Relaxed structures from a DFT study of interstitial H at the coherent twin boundary on (111) in GaSb (F-43m)

They can include metastable forms and reference structures, such as a clean host or a free molecule. Learned potentials proposed many of the starting structures, and made any amorphous part.

A guest at one site (Ga120HSb120, charge +1), relaxed in r2SCAN:
241
Lattice="13.009 -7.5107 0 0 15.0215 0 0 0 35.4334" pbc="T T T"
Sb 6.505 -3.757 2.636
Sb 10.841 -3.756 2.635
Sb 0.001 -0.001 2.636
Sb 4.337 -0.001 2.635
Sb 8.674 -0.001 2.636
Sb 2.169 3.755 2.635
Sb 6.506 3.755 2.635
Sb 10.842 3.755 2.635
Sb 0 7.51 2.632
Sb 4.337 7.509 2.635
Sb 8.674 7.51 2.632
Sb 2.17 11.265 2.636
Ga 8.674 -5.009 3.514
Ga 2.17 -1.253 3.514
Ga 6.506 -1.253 3.514
Ga 10.843 -1.252 3.514
Ga 0.001 2.503 3.514
Ga 4.338 2.503 3.515
Ga 8.675 2.503 3.514
Ga 2.168 6.259 3.512
Ga 6.508 6.259 3.512
Ga 10.842 6.259 3.514
Ga 0.002 10.013 3.514
Ga 4.338 10.012 3.516
Sb 6.506 -1.256 6.168
Sb 10.844 -1.254 6.168
Sb -0.001 2.501 6.167
Sb 4.337 2.501 6.168
Sb 8.675 2.501 6.167
Sb 2.166 6.257 6.165
Sb 6.508 6.257 6.165
Sb 10.84 6.256 6.168
Sb 0.001 10.009 6.168
Sb 4.337 10.009 6.171
Sb 8.673 10.009 6.168
Sb 2.168 13.766 6.168
Ga 8.677 -2.508 7.046
Ga 2.168 1.249 7.048
Ga 6.508 1.249 7.048
Ga 4.338 5.009 7.041
Ga -0.001 12.513 7.046
Ga 4.338 12.513 7.05
Ga 10.842 1.248 7.053
Ga 0.002 5.004 7.054
Ga 8.674 5.004 7.054
Ga 2.169 8.758 7.055
Ga 6.507 8.758 7.055
Ga 10.843 8.759 7.053
Sb 8.68 -2.511 9.72
Sb 2.168 1.249 9.722
Sb 6.505 1.249 9.722
Sb 10.841 1.246 9.728
Sb 0.001 5 9.729
Sb 4.336 5.016 9.713
Sb 8.671 5 9.729
Sb 13.001 5 9.719
Sb 2.165 8.752 9.731
Sb 6.508 8.752 9.732
Sb 10.841 8.756 9.728
Sb 4.336 12.508 9.725
Ga 6.509 -1.26 10.59
Ga 10.843 -1.258 10.613
Ga -0.001 2.496 10.613
Ga 4.336 2.516 10.583
Ga 8.672 2.496 10.613
Ga 13.007 2.499 10.61
Ga 2.167 6.248 10.62
Ga 6.504 6.248 10.62
Ga 10.837 6.253 10.613
Ga 4.336 10.002 10.604
Ga 8.674 10.009 10.61
Ga 2.162 13.761 10.589
Sb 6.536 -1.277 13.245
Sb 4.337 2.486 13.226
Sb 2.138 13.743 13.244
Sb 10.844 -1.262 13.269
Sb -0.001 2.499 13.269
Sb 8.675 2.499 13.269
Sb 13.002 2.486 13.266
Sb 2.172 6.233 13.278
Sb 6.501 6.232 13.278
Sb 10.839 6.249 13.269
Sb 4.337 9.989 13.26
Sb 8.681 9.997 13.266
Ga 4.335 -0.052 14.023
Ga 2.169 11.244 14.116
Ga 6.503 11.244 14.116
Ga 10.84 -3.762 14.157
Ga 8.683 0 14.15
Ga 2.173 3.724 14.169
Ga 6.5 3.723 14.171
Ga 10.842 3.749 14.157
Ga 0.004 7.495 14.151
Ga 4.336 7.488 14.155
Ga 8.668 7.494 14.152
Ga 12.999 7.511 14.151
H 4.349 1.909 16.127
Sb 4.336 0.299 16.714
Sb 6.558 -3.762 16.783
Sb 10.853 -3.744 16.814
Sb 8.711 -0.01 16.81
Sb 13.003 0.028 16.808
Sb 2.132 3.771 16.835
Sb 6.546 3.771 16.837
Sb 10.833 3.766 16.814
Sb 4.336 7.491 16.812
Sb 8.679 7.537 16.809
Sb 12.972 7.502 16.811
Sb 2.119 11.264 16.783
Ga 10.832 -6.236 17.717
Ga 8.704 -2.493 17.729
Ga 12.999 -2.462 17.713
Ga 10.849 1.274 17.719
Ga 4.338 4.979 17.715
Ga 8.687 5.048 17.714
Ga 12.98 5.019 17.729
Ga 2.177 8.742 17.716
Ga 6.495 8.739 17.717
Ga 2.05 1.283 17.774
Ga 6.625 1.283 17.777
Ga 4.34 12.141 17.841
Sb 10.841 -6.251 20.368
Sb 4.337 -2.467 20.42
Sb 8.687 -2.503 20.375
Sb 13.007 -2.488 20.365
Sb 2.155 1.266 20.406
Sb 6.519 1.265 20.408
Sb 10.842 1.26 20.369
Sb 4.337 5.017 20.366
Sb 8.676 5.022 20.366
Sb 12.997 5.008 20.375
Sb 2.165 8.771 20.366
Sb 6.509 8.77 20.367
Ga 8.676 -5.005 21.262
Ga 12.992 -4.986 21.27
Ga 6.543 -1.237 21.274
Ga 10.848 -1.239 21.264
Ga 4.336 2.52 21.263
Ga 8.691 2.525 21.271
Ga 13.006 2.506 21.262
Ga 2.168 6.262 21.257
Ga 6.505 6.262 21.257
Ga 10.835 6.272 21.264
Ga 4.336 9.999 21.261
Ga 2.13 13.785 21.273
Sb 8.674 -5.001 23.91
Sb 13.006 -4.993 23.915
Sb 2.168 -1.245 23.918
Sb 6.507 -1.245 23.919
Sb 10.841 -1.243 23.911
Sb 4.337 2.513 23.91
Sb 8.678 2.518 23.916
Sb 2.168 6.269 23.905
Sb 6.506 6.268 23.906
Sb 10.843 6.269 23.911
Sb 0 10.02 23.909
Sb 4.337 10.027 23.911
Ga 13.007 -7.498 24.8
Ga 6.509 -3.75 24.802
Ga 10.837 -3.745 24.803
Ga 4.337 0.01 24.799
Ga 8.676 0.012 24.8
Ga 2.168 3.766 24.798
Ga 6.505 3.765 24.798
Ga 10.845 3.766 24.803
Ga 0 7.517 24.799
Ga 4.337 7.516 24.793
Ga 8.673 7.517 24.8
Ga 2.164 11.271 24.801
Sb 6.506 -3.75 27.468
Sb 10.84 -3.748 27.469
Sb 0.002 0.008 27.466
Sb 4.338 0.007 27.466
Sb 8.674 0.008 27.467
Sb 2.17 3.763 27.465
Sb 6.506 3.763 27.465
Sb 10.844 3.763 27.469
Sb 0.001 7.517 27.466
Sb 4.338 7.519 27.462
Sb 8.674 7.517 27.466
Sb 2.17 11.272 27.468
Ga 8.674 -5.001 28.354
Ga 2.17 -1.245 28.352
Ga 6.507 -1.245 28.352
Ga 10.843 -1.244 28.354
Ga 0.002 2.512 28.352
Ga 4.338 2.511 28.351
Ga 8.675 2.512 28.352
Ga 2.171 6.267 28.351
Ga 6.506 6.267 28.351
Ga 10.844 6.267 28.354
Ga 0.003 10.02 28.354
Ga 4.338 10.021 28.353
Sb 8.673 -5.003 31.002
Sb 2.169 -1.248 31.001
Sb 6.505 -1.248 31.001
Sb 10.841 -1.247 31.002
Sb 0.001 2.508 31
Sb 4.337 2.508 31
Sb 8.673 2.508 31
Sb 2.17 6.263 31
Sb 6.504 6.263 31
Sb 10.842 6.264 31.002
Sb 0.001 10.018 31.002
Sb 4.337 10.018 31.001
Ga 10.843 -6.254 31.882
Ga 4.338 -2.499 31.882
Ga 8.674 -2.499 31.882
Ga 2.169 1.256 31.881
Ga 6.506 1.256 31.881
Ga 10.842 1.256 31.882
Ga 0.002 5.012 31.881
Ga 4.338 5.011 31.881
Ga 8.674 5.012 31.881
Ga 2.17 8.766 31.882
Ga 6.506 8.766 31.882
Ga 0.002 12.522 31.882
Sb 10.842 -6.257 34.534
Sb 4.337 -2.502 34.534
Sb 8.673 -2.502 34.535
Sb 2.169 1.253 34.534
Sb 6.505 1.253 34.534
Sb 10.841 1.254 34.534
Sb 0.001 5.009 34.533
Sb 4.337 5.009 34.534
Sb 8.673 5.009 34.533
Sb 2.169 8.764 34.534
Sb 6.505 8.764 34.534
Sb 0.001 12.52 34.534
Ga 6.506 -3.754 35.415
Ga 10.842 -3.753 35.414
Ga 0.002 0.002 35.415
Ga 4.338 0.002 35.415
Ga 8.674 0.002 35.415
Ga 2.17 3.757 35.414
Ga 6.506 3.757 35.414
Ga 10.842 3.757 35.414
Ga 0.001 7.513 35.413
Ga 4.338 7.512 35.415
Ga 8.675 7.513 35.413
Ga 2.17 11.267 35.415

A guest at one site (Ga120HSb120, charge +1), relaxed in r2SCAN:
241
Lattice="13.009 -7.5107 0 0 15.0215 0 0 0 35.4334" pbc="T T T"
Sb 10.84 -3.76 2.63
Sb 4.338 -0.046 2.6
Sb 8.68 -0.008 2.632
Sb 13.007 -0.005 2.63
Sb 2.154 3.755 2.629
Sb 6.522 3.755 2.629
Sb 10.844 3.751 2.63
Sb 4.338 7.522 2.624
Sb 8.677 7.505 2.63
Sb 13.005 7.503 2.632
Sb 2.167 11.256 2.628
Sb 6.508 11.257 2.628
Ga 4.338 2.478 3.398
Ga 13.001 -5.018 3.514
Ga 6.518 -1.264 3.511
Ga 10.846 -1.26 3.522
Ga 8.684 2.492 3.514
Ga 2.179 6.266 3.496
Ga 6.497 6.266 3.496
Ga 10.839 6.251 3.522
Ga 0.001 10.008 3.517
Ga 4.338 10.021 3.521
Ga 8.676 10.008 3.517
Ga 2.159 13.757 3.511
Sb 4.338 2.104 6.041
Sb 8.694 -5.003 6.172
Sb 12.997 -4.999 6.169
Sb 6.523 -1.302 6.168
Sb 10.845 -1.251 6.177
Sb 8.687 2.512 6.169
Sb 12.99 2.508 6.171
Sb 2.106 6.313 6.158
Sb 6.568 6.312 6.158
Sb 10.839 6.26 6.177
Sb 4.338 10.016 6.176
Sb 2.151 13.719 6.169
H 4.337 3.774 6.633
Ga 8.699 -2.518 7.082
Ga 12.996 -2.507 7.1
Ga 2.072 1.174 7.1
Ga 6.604 1.175 7.1
Ga 10.843 1.246 7.081
Ga 8.688 5.003 7.1
Ga 12.986 4.993 7.082
Ga 2.153 8.809 7.083
Ga 6.524 8.808 7.083
Ga 10.842 8.757 7.082
Ga 4.338 12.511 7.082
Ga 4.337 5.456 7.23
Sb 10.839 -6.253 9.749
Sb 4.337 -2.499 9.749
Sb 8.677 -2.496 9.749
Sb 10.844 1.258 9.749
Sb 13.006 5.015 9.749
Sb 2.158 1.251 9.756
Sb 6.516 1.251 9.756
Sb -0.001 5.013 9.763
Sb 4.337 5.047 9.829
Sb 8.675 5.013 9.763
Sb 2.164 8.781 9.751
Sb 6.51 8.781 9.751
Ga 8.677 -4.995 10.646
Ga 12.999 -5.001 10.648
Ga 6.504 -1.257 10.645
Ga 10.838 -1.242 10.646
Ga 4.336 2.493 10.62
Ga 8.682 2.509 10.648
Ga 13.004 2.516 10.646
Ga 10.844 6.269 10.647
Ga 4.336 10.021 10.645
Ga 2.168 13.765 10.645
Ga 2.141 6.291 10.669
Ga 6.531 6.291 10.669
Sb 8.675 -4.997 13.293
Sb 2.169 -1.244 13.291
Sb 6.506 -1.245 13.291
Sb 10.842 -1.243 13.294
Sb 0 2.51 13.294
Sb 4.338 2.518 13.275
Sb 8.675 2.51 13.294
Sb 2.162 6.276 13.31
Sb 6.513 6.276 13.31
Sb 10.842 6.268 13.294
Sb 0 10.025 13.293
Sb 4.338 10.024 13.292
Ga 6.506 -3.748 14.177
Ga 10.841 -3.746 14.178
Ga 0.001 0.006 14.177
Ga 4.337 0.011 14.167
Ga 8.673 0.006 14.177
Ga 13.001 0.015 14.186
Ga 2.167 3.764 14.172
Ga 6.507 3.764 14.172
Ga 10.842 3.765 14.178
Ga 4.337 7.524 14.182
Ga 8.682 7.525 14.186
Ga 2.168 11.274 14.177
Sb 6.506 -3.748 16.827
Sb 10.843 -3.748 16.828
Sb 0.002 0.007 16.828
Sb 4.337 0.01 16.82
Sb 8.673 0.007 16.828
Sb 13.008 0.01 16.834
Sb 2.171 3.762 16.824
Sb 6.504 3.762 16.824
Sb 10.841 3.763 16.828
Sb 4.337 7.52 16.831
Sb 8.676 7.52 16.834
Sb 2.169 11.274 16.827
Ga 10.844 -6.251 17.714
Ga 4.337 -2.494 17.706
Ga 8.674 -2.497 17.711
Ga 2.169 1.258 17.709
Ga 6.505 1.258 17.709
Ga 10.839 1.26 17.714
Ga 0.002 5.014 17.709
Ga 4.337 5.014 17.709
Ga 8.672 5.013 17.709
Ga 2.168 8.771 17.713
Ga 6.506 8.771 17.713
Ga 0 12.524 17.711
Sb 10.843 -6.253 20.365
Sb 4.337 -2.497 20.359
Sb 8.674 -2.499 20.362
Sb 2.17 1.257 20.361
Sb 6.505 1.257 20.361
Sb 10.841 1.257 20.365
Sb 0.002 5.012 20.361
Sb 4.337 5.012 20.361
Sb 8.673 5.012 20.361
Sb 2.169 8.768 20.364
Sb 6.506 8.768 20.364
Sb 0.001 12.523 20.362
Ga 8.674 -5.002 21.244
Ga 2.169 -1.247 21.243
Ga 6.505 -1.247 21.243
Ga 10.842 -1.248 21.243
Ga 0.002 2.508 21.244
Ga 4.337 2.508 21.243
Ga 8.672 2.508 21.244
Ga 2.169 6.263 21.243
Ga 6.505 6.263 21.243
Ga 10.841 6.263 21.243
Ga 0 10.019 21.244
Ga 4.337 10.021 21.243
Sb 8.674 -5.004 23.895
Sb 2.17 -1.249 23.894
Sb 6.506 -1.249 23.894
Sb 10.842 -1.249 23.894
Sb 0.002 2.507 23.895
Sb 4.338 2.506 23.895
Sb 8.673 2.507 23.895
Sb 2.169 6.261 23.894
Sb 6.506 6.261 23.894
Sb 10.842 6.261 23.894
Sb 0.001 10.017 23.895
Sb 4.338 10.018 23.894
Ga 6.505 -3.753 24.78
Ga 10.842 -3.753 24.78
Ga 0 0.002 24.779
Ga 4.337 0.002 24.78
Ga 8.673 0.002 24.779
Ga 2.169 3.757 24.781
Ga 6.505 3.757 24.78
Ga 10.841 3.758 24.78
Ga 0.001 7.513 24.78
Ga 4.337 7.513 24.778
Ga 8.673 7.513 24.78
Ga 2.168 11.269 24.78
Sb 4.338 7.51 27.449
Sb 6.506 -3.755 27.452
Sb 10.843 -3.755 27.452
Sb 0.002 0 27.451
Sb 4.338 0 27.452
Sb 8.675 0 27.451
Sb 2.17 3.755 27.452
Sb 6.506 3.755 27.452
Sb 10.842 3.756 27.452
Sb 0.002 7.511 27.452
Sb 8.674 7.511 27.452
Sb 2.17 11.267 27.452
Ga 8.675 -5.006 28.335
Ga 2.17 -1.251 28.335
Ga 6.507 -1.251 28.335
Ga 10.843 -1.251 28.335
Ga 0.002 2.504 28.335
Ga 4.339 2.504 28.336
Ga 8.675 2.504 28.335
Ga 2.171 6.259 28.335
Ga 6.507 6.259 28.335
Ga 10.843 6.26 28.335
Ga 0.002 10.015 28.335
Ga 4.339 10.013 28.332
Sb 8.674 -5.009 30.988
Sb 6.506 -1.254 30.988
Sb 10.842 -1.254 30.988
Sb 0 2.501 30.988
Sb 4.337 2.501 30.989
Sb 8.674 2.501 30.988
Sb 2.169 6.256 30.988
Sb 6.506 6.256 30.988
Sb 10.842 6.257 30.988
Sb 0.001 10.012 30.988
Sb 4.337 10.008 30.983
Sb 2.169 13.768 30.988
Ga 10.842 -6.261 31.868
Ga 8.675 -2.506 31.867
Ga 10.843 1.25 31.868
Ga 2.169 1.25 31.867
Ga 6.507 1.25 31.867
Ga 0.001 5.005 31.866
Ga 4.338 5.005 31.866
Ga 8.674 5.005 31.865
Ga 2.169 8.76 31.865
Ga 6.507 8.76 31.865
Ga 0.001 12.516 31.868
Ga 4.338 12.511 31.857
Sb 8.674 -2.508 34.525
Sb 2.167 1.247 34.525
Sb 6.508 1.247 34.525
Sb 10.842 1.248 34.525
Sb -0.001 5.003 34.523
Sb 4.338 5.005 34.525
Sb 8.676 5.003 34.523
Sb 2.167 8.758 34.522
Sb 6.508 8.758 34.522
Sb 10.842 8.759 34.525
Sb 0.001 12.514 34.525
Sb 4.338 12.501 34.513
Ga 10.842 -3.759 35.406
Ga 4.338 -0.018 35.376
Ga 8.677 -0.005 35.406
Ga 2.169 3.754 35.4
Ga 6.507 3.754 35.4
Ga 10.843 3.751 35.406
Ga 0.001 7.506 35.404
Ga 4.338 7.51 35.398
Ga 8.675 7.506 35.404
Ga 2.168 11.26 35.404
Ga 6.508 11.26 35.403
Ga -0.001 15.017 35.406

A guest at one site (Ga120HSb120, charge +1), relaxed in r2SCAN:
241
Lattice="13.009 -7.5107 0 0 15.0215 0 0 0 35.4334" pbc="T T T"
Sb 6.505 -3.756 2.63
Sb 10.824 -3.744 2.612
Sb 4.342 -0.002 2.622
Sb 8.674 0.002 2.63
Sb 13.008 0.002 2.63
Sb 2.169 3.762 2.622
Sb 6.522 3.767 2.612
Sb 10.841 3.754 2.63
Sb 4.338 7.512 2.63
Sb 8.671 7.513 2.63
Sb 13.004 7.509 2.622
Sb 2.169 11.248 2.612
Ga 8.672 -5.007 3.515
Ga 12.993 -4.996 3.465
Ga 6.509 -1.253 3.507
Ga 10.842 -1.248 3.515
Ga 4.354 2.515 3.464
Ga 8.675 2.503 3.515
Ga 2.169 6.265 3.507
Ga 6.505 6.263 3.515
Ga 10.838 6.258 3.507
Ga -0.001 10.015 3.515
Ga 4.339 10.015 3.515
Ga 2.169 13.752 3.465
Sb 12.945 -4.969 6.129
Sb 4.4 2.542 6.128
Sb 2.168 13.697 6.129
Sb 8.669 -5.005 6.172
Sb 6.515 -1.256 6.165
Sb 10.838 -1.248 6.172
Sb 8.676 2.506 6.172
Sb 2.169 6.272 6.165
Sb 6.508 6.262 6.172
Sb 10.831 6.254 6.165
Sb -0.001 10.012 6.172
Sb 4.337 10.012 6.172
Ga 2.169 1.253 6.592
Ga 4.363 -2.51 7.067
Ga 8.679 -2.506 7.071
Ga 6.524 1.236 7.067
Ga 10.841 1.253 7.069
Ga 0.007 5.035 7.067
Ga 4.331 5.034 7.067
Ga 8.668 5.006 7.071
Ga 12.985 5.001 7.067
Ga 10.822 8.746 7.067
Ga 2.169 8.771 7.072
Ga 6.505 8.764 7.069
H 2.172 1.256 8.384
Sb 4.354 -2.51 9.74
Sb 8.673 -2.502 9.742
Sb 6.52 1.244 9.74
Sb 10.841 1.254 9.741
Sb 0.002 5.027 9.74
Sb 4.336 5.027 9.74
Sb 8.673 5.009 9.742
Sb 12.993 5.001 9.74
Sb 2.169 8.765 9.742
Sb 6.505 8.764 9.741
Sb 10.826 8.754 9.74
Sb 2.169 1.253 10.159
Ga 8.665 -5.002 10.639
Ga 10.833 -1.245 10.639
Ga 8.681 2.509 10.639
Ga 6.512 6.265 10.639
Ga -0.001 10.007 10.639
Ga 4.337 10.007 10.639
Ga 12.913 -4.95 10.694
Ga 6.511 -1.254 10.65
Ga 4.433 2.561 10.695
Ga 2.168 6.268 10.65
Ga 10.835 6.257 10.65
Ga 2.168 13.66 10.694
Sb 8.673 -5.005 13.289
Sb 12.994 -4.994 13.337
Sb 6.511 -1.252 13.296
Sb 10.842 -1.247 13.289
Sb 4.357 2.517 13.337
Sb 8.677 2.506 13.289
Sb 2.17 6.267 13.296
Sb 6.507 6.264 13.289
Sb 10.838 6.259 13.296
Sb 0.001 10.016 13.289
Sb 4.34 10.015 13.29
Sb 2.17 13.753 13.337
Ga 6.505 -3.756 14.179
Ga 10.819 -3.739 14.2
Ga 4.348 -0.003 14.188
Ga 8.677 0.005 14.179
Ga 13.007 0.004 14.179
Ga 2.17 3.769 14.188
Ga 6.53 3.772 14.201
Ga 10.843 3.755 14.179
Ga 4.341 7.514 14.179
Ga 8.672 7.516 14.179
Ga 13.001 7.508 14.188
Ga 2.17 11.242 14.2
Sb 6.506 -3.753 16.83
Sb 10.836 -3.749 16.845
Sb 0.001 0.002 16.837
Sb 4.34 0.002 16.837
Sb 8.676 0.004 16.83
Sb 2.17 3.76 16.837
Sb 6.514 3.762 16.846
Sb 10.843 3.757 16.83
Sb 0.001 7.514 16.83
Sb 4.339 7.514 16.83
Sb 8.674 7.514 16.83
Sb 2.17 11.262 16.845
Ga 10.839 -6.256 17.717
Ga 4.339 -2.504 17.718
Ga 8.668 -2.497 17.721
Ga 2.17 1.254 17.716
Ga 6.509 1.255 17.717
Ga 10.843 1.254 17.715
Ga 0 5.012 17.718
Ga 4.34 5.012 17.717
Ga 8.681 5.014 17.722
Ga 2.17 8.757 17.721
Ga 6.506 8.765 17.715
Ga 0 12.518 17.717
Sb 10.842 -6.256 20.368
Sb 4.339 -2.501 20.368
Sb 8.672 -2.499 20.37
Sb 2.17 1.254 20.367
Sb 6.507 1.254 20.368
Sb 10.843 1.254 20.366
Sb 0.002 5.01 20.368
Sb 4.339 5.01 20.368
Sb 8.677 5.011 20.371
Sb 2.17 8.762 20.37
Sb 6.507 8.765 20.366
Sb 0.002 12.52 20.368
Ga 8.673 -5.004 21.249
Ga 2.17 -1.25 21.248
Ga 10.842 -1.249 21.248
Ga 0.001 2.506 21.248
Ga 4.338 2.506 21.248
Ga 8.675 2.506 21.248
Ga 6.507 6.262 21.248
Ga 0.001 10.016 21.249
Ga 4.338 10.016 21.249
Ga 6.504 -1.248 21.252
Ga 2.17 6.26 21.252
Ga 10.844 6.262 21.252
Sb 8.674 -5.005 23.899
Sb 2.17 -1.25 23.898
Sb 6.505 -1.249 23.901
Sb 10.842 -1.249 23.899
Sb 0.002 2.506 23.898
Sb 4.338 2.506 23.898
Sb 8.675 2.506 23.898
Sb 2.17 6.261 23.901
Sb 6.506 6.261 23.898
Sb 10.843 6.262 23.901
Sb 0.002 10.016 23.899
Sb 4.338 10.016 23.899
Ga 6.505 -3.754 24.784
Ga 10.842 -3.753 24.783
Ga 0.002 0.002 24.784
Ga 4.336 0.002 24.784
Ga 8.674 0.002 24.784
Ga 2.169 3.756 24.784
Ga 6.506 3.757 24.783
Ga 10.842 3.757 24.784
Ga 0.001 7.513 24.784
Ga 4.338 7.513 24.784
Ga 8.674 7.513 24.784
Ga 2.169 11.268 24.784
Sb 6.506 -3.754 27.454
Sb 10.842 -3.753 27.454
Sb 0.002 0.002 27.454
Sb 4.337 0.002 27.454
Sb 8.674 0.002 27.454
Sb 2.17 3.756 27.454
Sb 6.506 3.757 27.454
Sb 10.843 3.757 27.454
Sb 0.001 7.513 27.454
Sb 4.338 7.513 27.454
Sb 8.674 7.513 27.454
Sb 2.17 11.268 27.454
Ga 8.675 -5.005 28.338
Ga 2.17 -1.25 28.338
Ga 6.506 -1.249 28.336
Ga 10.843 -1.249 28.338
Ga 0.002 2.506 28.338
Ga 4.339 2.506 28.338
Ga 8.675 2.506 28.338
Ga 2.17 6.261 28.336
Ga 6.507 6.261 28.338
Ga 10.843 6.262 28.335
Ga 0.002 10.016 28.338
Ga 4.338 10.016 28.338
Sb 8.672 -5.006 30.989
Sb 2.168 -1.251 30.99
Sb 6.504 -1.25 30.986
Sb 10.84 -1.25 30.989
Sb 0 2.505 30.99
Sb 4.337 2.505 30.989
Sb 8.674 2.505 30.989
Sb 2.168 6.259 30.986
Sb 6.505 6.26 30.989
Sb 10.842 6.261 30.986
Sb 0 10.015 30.989
Sb 4.337 10.015 30.989
Ga 10.841 -6.258 31.866
Ga 4.338 -2.503 31.866
Ga 8.671 -2.501 31.865
Ga 2.169 1.253 31.867
Ga 6.506 1.253 31.866
Ga 10.842 1.253 31.868
Ga 0.001 5.009 31.866
Ga 4.337 5.009 31.866
Ga 8.676 5.01 31.864
Ga 2.169 8.761 31.865
Ga 6.505 8.764 31.868
Ga 0 12.519 31.866
Sb 10.839 -6.258 34.522
Sb 4.337 -2.505 34.522
Sb 8.668 -2.5 34.52
Sb 2.168 1.253 34.523
Sb 6.507 1.253 34.522
Sb 10.841 1.253 34.525
Sb -0.001 5.01 34.522
Sb 4.338 5.01 34.522
Sb 8.678 5.011 34.52
Sb 2.168 8.757 34.52
Sb 6.505 8.763 34.525
Sb -0.001 12.517 34.522
Ga 6.505 -3.755 35.406
Ga 10.836 -3.751 35.391
Ga 0 0 35.397
Ga 4.338 0 35.397
Ga 8.674 0.002 35.405
Ga 2.169 3.758 35.397
Ga 6.511 3.76 35.39
Ga 10.842 3.755 35.405
Ga 0 7.512 35.405
Ga 4.338 7.512 35.405
Ga 8.673 7.513 35.405
Ga 2.169 11.261 35.391
